Relaxed point defects in Rb2KBiO3 (P213)

Each is one defect in a periodic cell, named by the atoms that it adds and removes. Nearby atoms may have rearranged, and its site needn't be the most stable one. Unless it was free, the lattice is the bulk crystal's, which may come from another functional.

Bi in place of one O atom (Bi9K8O23Rb16, charge -1), loosely relaxed in r2SCAN:
56
Lattice="8.7837 8.7837 0 8.7837 0 -8.7837 0 8.7837 -8.7837" pbc="T T T"
Rb 9.173 9.025 -17.216
Bi 11.597 10.898 -15.451
O 14.917 13.389 -15.451
Bi 15.296 15.418 -15.506
Bi 9.129 11.153 -14.038
Rb 17.209 13.307 -13.461
O 15.304 15.667 -13.451
Rb 9.138 7.88 -13.353
O 11.025 15.101 -12.952
Rb 12.987 17.274 -12.954
Rb 12.667 8.497 -12.87
Rb 13.402 13.401 -12.941
O 13.481 10.864 -11.441
Bi 6.79 11.004 -11.207
Bi 15.514 10.802 -11.063
O 7.076 4.061 -10.979
K 10.856 10.936 -11.04
O 6.991 13.074 -10.963
K 6.728 6.653 -10.858
Bi 10.901 15.328 -10.911
O 10.421 8.265 -10.798
Bi 10.889 6.259 -10.693
O 4.154 6.578 -10.552
O 12.913 6.52 -10.385
Rb 4.186 9.127 -9.335
O 6.704 10.517 -9.17
Rb 13.428 12.922 -9.222
Rb 12.826 9.073 -9.089
Rb 4.743 12.828 -9.094
O 15.393 10.433 -9.029
O 11.059 2.604 -8.648
Rb 9.062 9.104 -8.495
O 11.071 11.513 -8.475
Rb 8.491 12.84 -8.52
Rb 8.478 4.073 -8.415
O 8.385 6.711 -7.081
O 8.562 15.285 -7.049
Bi 6.335 6.96 -6.792
O 2.93 8.786 -6.83
O 5.731 4.972 -6.742
K 2.454 6.251 -6.711
K 11 6.437 -6.731
K 5.959 2.3 -6.559
O 11.509 9.099 -6.556
K 6.47 10.791 -6.561
Bi 11.12 11.134 -6.448
O 9.08 11.014 -6.133
O 6.381 7.38 -4.742
Rb 9.121 8.612 -4.731
Rb 8.357 5.417 -4.397
Rb 4.781 4.819 -4.056
O 2.156 5.8 -3.941
O 4.745 2.215 -2.877
K 2.147 2.377 -2.419
O 10.494 8.572 -2.187
K 6.617 6.9 -1.999

Bi in place of one Rb atom (Bi9K8O24Rb15, charge +4), relaxed in r2SCAN:
56
Lattice="8.7837 8.7837 0 8.7837 0 -8.7837 0 8.7837 -8.7837" pbc="T T T"
Rb 9.009 9.009 -17.347
O 16.927 15.213 -15.602
Bi 11 11.001 -15.358
Bi 14.953 15.301 -15.232
O 8.946 10.927 -15.051
O 14.442 13.326 -14.52
Rb 9.072 8.492 -13.474
Rb 17.538 13.437 -13.436
O 14.969 15.605 -13.116
Rb 12.793 8.493 -12.979
O 11.835 14.445 -13.033
Rb 12.912 17.541 -12.92
Bi 13.84 13.842 -12.514
O 13.323 11.835 -11.915
Bi 15.297 11.12 -11.401
O 15.6 13.238 -11.382
Bi 6.731 10.856 -11.065
K 10.716 11.153 -11.105
Bi 11.118 14.955 -11.059
O 10.751 16.93 -11.141
O 7.234 12.863 -11.019
O 10.511 8.552 -10.938
Bi 10.854 6.506 -10.838
O 13.235 14.97 -10.752
K 7.083 7.085 -10.484
O 12.859 6.546 -10.326
O 15.207 10.75 -9.426
Rb 4.094 9.072 -9.083
Rb 12.765 9.116 -9.102
Rb 4.592 12.792 -9.078
O 6.631 10.507 -9.02
Rb 13.433 12.916 -8.813
O 10.92 2.52 -8.628
Rb 8.49 4.1 -8.499
O 11.019 11.531 -8.482
Rb 8.466 12.768 -8.453
Rb 9.127 9.13 -8.44
O 8.547 6.633 -7.06
K 11.149 6.463 -6.855
K 2.202 6.395 -6.66
Bi 6.501 6.735 -6.711
K 6.398 2.13 -6.583
O 2.517 8.945 -6.648
O 6.18 4.695 -6.549
O 11.523 9.087 -6.549
K 6.463 10.719 -6.418
Bi 11.121 11.123 -6.447
O 9.085 11.022 -6.039
Rb 8.487 4.592 -4.776
Rb 9.116 8.469 -4.803
O 6.548 7.24 -4.704
Rb 4.721 4.724 -4.063
O 2.236 6.185 -4.094
O 4.691 2.235 -2.603
K 2.125 2.204 -2.393
K 6.632 6.635 -2.15

Bi in place of one Rb atom (Bi9K8O24Rb15, charge +2), loosely relaxed in r2SCAN:
56
Lattice="8.7837 8.7837 0 8.7837 0 -8.7837 0 8.7837 -8.7837" pbc="T T T"
Rb 9.032 9.033 -17.322
O 17.093 15.362 -15.685
Bi 11.05 11.048 -15.307
Bi 15.078 15.389 -15.328
O 14.692 13.378 -15.085
O 9 10.975 -14.976
Rb 9.076 8.481 -13.487
Rb 17.404 13.446 -13.464
O 15.061 15.518 -13.194
O 11.268 14.695 -12.981
Rb 12.83 8.523 -12.913
Rb 12.891 17.406 -12.909
Bi 13.749 13.753 -12.606
O 13.372 11.27 -11.658
Bi 15.382 11.022 -11.272
O 15.514 13.157 -11.294
Bi 6.731 10.857 -11.086
K 10.773 11.144 -11.107
O 7.17 12.88 -10.999
Bi 11.026 15.083 -10.97
O 10.672 17.098 -10.993
O 10.461 8.518 -10.937
Bi 10.856 6.483 -10.837
O 13.16 15.061 -10.839
K 6.983 6.979 -10.589
O 12.879 6.571 -10.398
O 15.357 10.668 -9.256
Rb 4.082 9.079 -9.092
Rb 12.803 9.163 -9.146
O 6.631 10.466 -9.05
Rb 4.655 12.833 -9.05
Rb 13.445 12.889 -8.946
O 10.968 2.597 -8.573
Rb 8.476 4.088 -8.495
O 10.999 11.536 -8.475
Rb 9.118 9.122 -8.447
Rb 8.424 12.808 -8.408
O 8.516 6.635 -7.104
K 11.143 6.462 -6.793
K 2.226 6.428 -6.668
Bi 6.481 6.738 -6.711
K 6.431 2.123 -6.558
O 6.133 4.7 -6.593
O 2.593 8.997 -6.599
O 11.532 9.094 -6.569
K 6.462 10.779 -6.425
Bi 11.124 11.126 -6.445
O 9.094 11.001 -6.033
Rb 9.162 8.426 -4.761
Rb 8.517 4.656 -4.738
O 6.569 7.176 -4.688
Rb 4.723 4.726 -4.061
O 2.191 6.136 -4.091
O 4.692 2.193 -2.648
K 2.117 2.232 -2.358
K 6.664 6.666 -2.12

Bi in place of one Rb atom (Bi9K8O24Rb15, charge +3, atomic moments summing to 0.9 μB), relaxed in r2SCAN:
56
Lattice="8.7837 8.7837 0 8.7837 0 -8.7837 0 8.7837 -8.7837" pbc="T T T"
Rb 9.005 9.007 -17.346
O 17.002 15.258 -15.668
Bi 11.008 11.008 -15.348
Bi 15.015 15.359 -15.266
O 8.957 10.936 -15.026
O 14.518 13.363 -14.731
Rb 9.06 8.478 -13.48
Rb 17.468 13.453 -13.442
O 15.073 15.626 -13.166
Rb 12.806 8.513 -12.961
O 11.627 14.522 -12.996
Rb 12.91 17.47 -12.902
Bi 13.794 13.795 -12.561
O 13.36 11.624 -11.838
Bi 15.354 11.087 -11.335
O 15.623 13.186 -11.278
Bi 6.725 10.855 -11.07
K 10.755 11.159 -11.111
O 10.686 17.005 -11.096
O 7.205 12.868 -11.019
Bi 11.087 15.019 -11.001
O 10.507 8.548 -10.943
Bi 10.853 6.502 -10.844
O 13.186 15.074 -10.731
K 7.024 7.025 -10.544
O 12.865 6.549 -10.358
O 15.252 10.683 -9.349
Rb 4.088 9.06 -9.096
Rb 12.778 9.121 -9.108
Rb 4.609 12.806 -9.06
O 6.625 10.506 -9.025
Rb 13.452 12.911 -8.885
O 10.93 2.543 -8.615
Rb 8.476 4.093 -8.511
O 11.019 11.527 -8.481
Rb 9.119 9.122 -8.448
Rb 8.46 12.783 -8.449
O 8.542 6.628 -7.063
K 11.154 6.457 -6.815
K 2.198 6.4 -6.671
Bi 6.497 6.731 -6.713
K 6.403 2.119 -6.586
O 6.167 4.692 -6.563
O 2.541 8.956 -6.637
O 11.52 9.089 -6.549
K 6.457 10.759 -6.414
Bi 11.123 11.125 -6.445
O 9.088 11.022 -6.044
Rb 8.507 4.611 -4.763
Rb 9.121 8.461 -4.789
O 6.549 7.212 -4.7
Rb 4.721 4.724 -4.063
O 2.222 6.171 -4.098
O 4.686 2.222 -2.616
K 2.114 2.201 -2.387
K 6.645 6.647 -2.138

Bi in place of one Rb atom (Bi9K8O24Rb15, charge +1, atomic moments summing to 0.6 μB), loosely relaxed in r2SCAN:
56
Lattice="8.7837 8.7837 0 8.7837 0 -8.7837 0 8.7837 -8.7837" pbc="T T T"
Rb 9.061 9.025 -17.284
O 17.172 15.322 -15.67
Bi 15.124 15.527 -15.442
Bi 11.103 11.065 -15.274
O 9.059 11.019 -14.913
O 14.548 13.468 -14.862
Rb 9.046 8.465 -13.511
Rb 17.357 13.457 -13.485
O 15.011 15.52 -13.157
O 11.325 14.808 -13.02
Rb 12.837 8.445 -12.919
Rb 12.9 17.427 -12.946
Bi 13.793 13.806 -12.728
O 13.411 10.888 -11.51
Bi 15.437 10.93 -11.257
O 15.504 13.066 -11.323
Bi 6.711 10.868 -11.068
K 10.83 11.094 -11.14
O 7.145 12.891 -11.025
Bi 11.029 15.138 -10.988
O 10.612 17.155 -10.992
Bi 10.818 6.45 -10.862
O 10.397 8.479 -10.943
O 4.318 6.414 -10.697
K 6.925 6.9 -10.573
O 12.841 6.554 -10.462
O 15.482 10.624 -9.223
Rb 4.08 9.081 -9.109
Rb 12.849 9.118 -9.138
O 6.603 10.533 -9.021
Rb 13.464 12.848 -9.036
Rb 4.681 12.897 -9.009
O 11.001 2.645 -8.534
Rb 8.487 4.066 -8.487
Rb 9.078 9.125 -8.467
O 10.984 11.535 -8.516
Rb 8.433 12.865 -8.449
O 8.516 6.621 -7.125
K 11.177 6.469 -6.827
K 2.263 6.429 -6.685
Bi 6.483 6.728 -6.713
K 6.482 2.098 -6.55
O 6.118 4.692 -6.628
O 2.623 9.011 -6.595
O 11.451 9.096 -6.6
Bi 11.093 11.131 -6.483
K 6.423 10.856 -6.402
O 9.057 11.029 -6.088
Rb 9.158 8.444 -4.773
Rb 8.546 4.698 -4.718
O 6.595 7.11 -4.68
Rb 4.721 4.717 -4.072
O 2.158 6.099 -4.115
O 4.676 2.214 -2.638
K 2.104 2.253 -2.322
K 6.648 6.677 -2.08

Bi in place of one K atom (Bi9K7O24Rb16, charge +2), relaxed in r2SCAN:
56
Lattice="8.7837 8.7837 0 8.7837 0 -8.7837 0 8.7837 -8.7837" pbc="T T T"
Rb 9.07 9.075 -17.279
O 17.19 15.434 -15.713
O 14.868 13.454 -15.381
Bi 11.068 11.07 -15.282
Bi 15.2 15.454 -15.311
O 9.033 10.996 -14.921
Rb 17.395 13.371 -13.495
Rb 9.127 8.496 -13.438
O 6.519 6.848 -13.104
Rb 13.237 13.245 -13.112
Rb 12.854 17.397 -12.981
Rb 12.839 8.467 -12.885
O 10.965 14.87 -12.899
O 13.438 10.979 -11.475
Bi 15.441 11.039 -11.151
Bi 6.746 10.837 -11.108
K 10.759 11.076 -11.076
O 6.846 4.461 -11.045
Bi 6.532 6.532 -11.034
O 7.15 12.872 -11.038
O 10.521 8.5 -10.94
Bi 11.038 15.202 -10.899
O 10.638 17.193 -10.919
Bi 10.839 6.459 -10.817
O 4.461 6.523 -10.724
O 12.874 6.531 -10.417
O 15.427 10.634 -9.161
Rb 4.126 9.129 -9.073
Rb 12.826 9.12 -9.145
O 6.623 10.522 -9.067
Rb 4.681 12.842 -9.104
Rb 13.367 12.856 -8.951
O 10.993 2.648 -8.534
Rb 9.038 9.042 -8.525
O 10.963 11.5 -8.504
Rb 8.493 4.13 -8.442
Rb 8.421 12.833 -8.448
O 8.496 6.627 -7.044
K 11.07 6.488 -6.797
Bi 6.455 6.751 -6.727
O 6.063 4.716 -6.639
K 2.294 6.457 -6.632
O 2.643 9.033 -6.573
O 11.492 9.059 -6.601
K 6.457 2.152 -6.489
K 6.488 10.773 -6.493
Bi 11.086 11.087 -6.478
O 9.059 10.966 -6.067
Rb 8.461 4.68 -4.726
O 6.525 7.155 -4.692
Rb 9.117 8.423 -4.736
Rb 4.702 4.706 -4.078
O 2.141 6.063 -4.068
O 4.71 2.143 -2.715
K 2.146 2.298 -2.326
K 6.647 6.648 -2.135

Bi in place of one K atom (Bi9K7O24Rb16, charge +1, atomic moments summing to 0.6 μB), loosely relaxed in r2SCAN:
56
Lattice="8.7837 8.7837 0 8.7837 0 -8.7837 0 8.7837 -8.7837" pbc="T T T"
Rb 9.059 9.076 -17.308
O 17.222 15.419 -15.733
O 14.877 13.446 -15.398
Bi 11.071 11.073 -15.285
Bi 15.222 15.453 -15.336
O 9.035 10.99 -14.92
Rb 17.36 13.385 -13.451
Rb 9.125 8.482 -13.443
O 6.537 6.885 -13.173
Rb 13.297 13.295 -13.045
Rb 12.843 8.468 -12.875
O 10.957 14.85 -12.902
Rb 12.883 17.356 -12.931
O 13.377 10.946 -11.468
O 6.823 4.467 -11.064
Bi 6.551 6.633 -11.055
Bi 6.728 10.816 -11.097
Bi 15.401 11.012 -11.147
K 10.749 11.083 -11.073
O 7.151 12.856 -11.052
O 10.515 8.496 -10.938
Bi 11.011 15.189 -10.889
O 10.687 17.204 -10.922
Bi 10.835 6.452 -10.819
O 4.433 6.51 -10.699
O 12.879 6.53 -10.427
Rb 4.137 9.098 -9.098
Rb 12.831 9.118 -9.145
O 15.396 10.663 -9.128
Rb 4.681 12.844 -9.103
O 6.618 10.549 -9.043
Rb 13.388 12.871 -8.992
O 10.984 2.651 -8.538
Rb 8.466 4.142 -8.497
Rb 9.031 9.035 -8.522
O 10.962 11.489 -8.495
Rb 8.428 12.835 -8.46
O 8.513 6.62 -7.028
K 11.086 6.481 -6.77
Bi 6.465 6.742 -6.745
O 6.063 4.712 -6.641
K 2.301 6.454 -6.644
O 2.648 9.034 -6.577
O 11.497 9.053 -6.586
K 6.456 2.15 -6.494
K 6.488 10.788 -6.467
Bi 11.091 11.081 -6.469
O 9.065 10.964 -6.054
Rb 8.466 4.674 -4.725
O 6.511 7.139 -4.714
Rb 9.109 8.42 -4.706
Rb 4.71 4.708 -4.074
O 2.149 6.064 -4.073
O 4.693 2.163 -2.704
K 2.13 2.29 -2.327
K 6.664 6.658 -2.146

One K vacancy (Bi16K15O48Rb32, charge -1), relaxed in r2SCAN:
111
Lattice="8.7837 -8.7837 -8.7837 8.7837 8.7837 -8.7837 8.7837 -8.7837 8.7837" pbc="T T T"
K 15.249 2.084 -15.234
Rb 17.277 -4.092 -13.472
O 15.324 -1.679 -13.456
Rb 13.514 -4.057 -12.853
O 19.738 -2.694 -12.878
O 13.428 2.169 -11.475
K 19.643 -6.47 -11.075
Bi 15.47 2.055 -11.117
O 15.885 -4.677 -11.004
K 15.483 -2.072 -10.856
Bi 10.857 6.485 -10.855
Bi 19.637 -2.302 -10.845
O 12.869 -2.243 -10.485
Rb 12.853 -8.455 -9.102
Rb 13.47 -4.693 -9.069
Rb 12.814 0.337 -9.126
O 15.394 1.676 -9.079
Rb 13.474 4.076 -9.078
O 15.397 -7.072 -9.041
O 24.183 -7.015 -9.034
Rb 9.035 -8.533 -8.533
Rb 17.854 -8.462 -8.454
O 11.013 -6.089 -8.503
O 19.806 -6.072 -8.483
Rb 8.468 -4.715 -8.456
Rb 9.115 0.286 -8.463
O 11.016 2.702 -8.487
Rb 17.252 -4.735 -8.448
O 17.304 -2.159 -7.188
O 8.528 -2.171 -7.073
O 8.536 6.615 -7.016
Bi 15.236 -2.046 -6.942
Bi 24.057 -10.854 -6.712
O 11.481 -8.504 -6.556
O 20.271 -8.484 -6.552
O 14.85 -4.061 -6.594
K 11.172 -2.326 -6.633
Bi 11.104 -6.466 -6.466
O 11.508 0.304 -6.52
K 6.495 2.076 -6.471
K 15.243 -6.633 -6.398
Bi 19.908 -6.444 -6.447
K 15.245 1.981 -6.434
Bi 11.123 2.34 -6.447
O 9.067 -6.555 -6.088
O 17.872 -6.519 -6.062
O 9.087 2.24 -6.072
O 15.215 -1.383 -5.004
Rb 17.905 -9.125 -4.755
O 15.326 -10.484 -4.699
Rb 9.115 -9.101 -4.715
Rb 8.5 -4.098 -4.693
Rb 17.24 -3.982 -4.703
O 6.565 -1.681 -4.679
Rb 9.121 -0.315 -4.736
Rb 17.816 -0.338 -4.678
Rb 13.511 -12.852 -4.055
O 19.735 -11.478 -4.14
Rb 12.874 -9.069 -4.097
Rb 21.643 -9.079 -4.094
Rb 4.716 -4.054 -4.058
O 10.975 -2.716 -4.06
O 19.744 -2.673 -4.108
Rb 4.097 -0.292 -4.091
Rb 12.865 -0.327 -3.983
Rb 13.799 -3.77 -3.767
O 13.505 -6.594 -2.713
O 4.688 2.171 -2.69
O 13.46 2.177 -2.672
O 16.187 -5.007 -2.354
K 19.65 -15.235 -2.321
Bi 15.52 -6.944 -2.329
K 10.933 -6.4 -2.324
K 19.546 -6.435 -2.324
Bi 6.721 2.07 -2.299
O 15.888 -13.453 -2.244
O 19.24 -9.082 -2.172
O 10.493 -9.044 -2.169
O 7.081 -4.697 -2.241
O 10.381 -0.262 -2.158
Bi 19.621 -11.12 -2.098
K 15.496 -10.855 -2.086
K 6.712 -2.085 -2.073
Bi 10.624 -2.33 -2.046
O 12.89 -11.005 -1.681
O 4.113 -2.246 -1.679
O 12.56 -2.354 -1.377
Rb 13.477 -13.471 -0.29
Rb 12.831 -8.449 -0.314
O 15.409 -7.186 -0.261
Rb 13.584 -4.704 -0.326
Rb 12.889 0.249 -0.337
Rb 17.232 -4.679 0.248
Rb 9.103 -8.455 0.287
O 11.046 -6.063 0.305
Rb 8.442 -4.754 0.337
O 8.488 -2.173 1.673
K 11.134 -2.322 1.977
K 11.096 -11.077 2.075
Bi 15.271 -10.846 2.068
K 2.337 -2.322 2.083
Bi 6.45 -2.096 2.053
O 14.878 -12.879 2.169
O 11.493 -8.485 2.24
O 6.091 -4.138 2.167
O 14.898 -4.107 2.175
Bi 11.121 -6.448 2.34
O 9.082 -6.553 2.705
Rb 8.489 -4.094 4.075
Bi 6.713 -6.709 6.487
O 10.551 -9.036 6.616
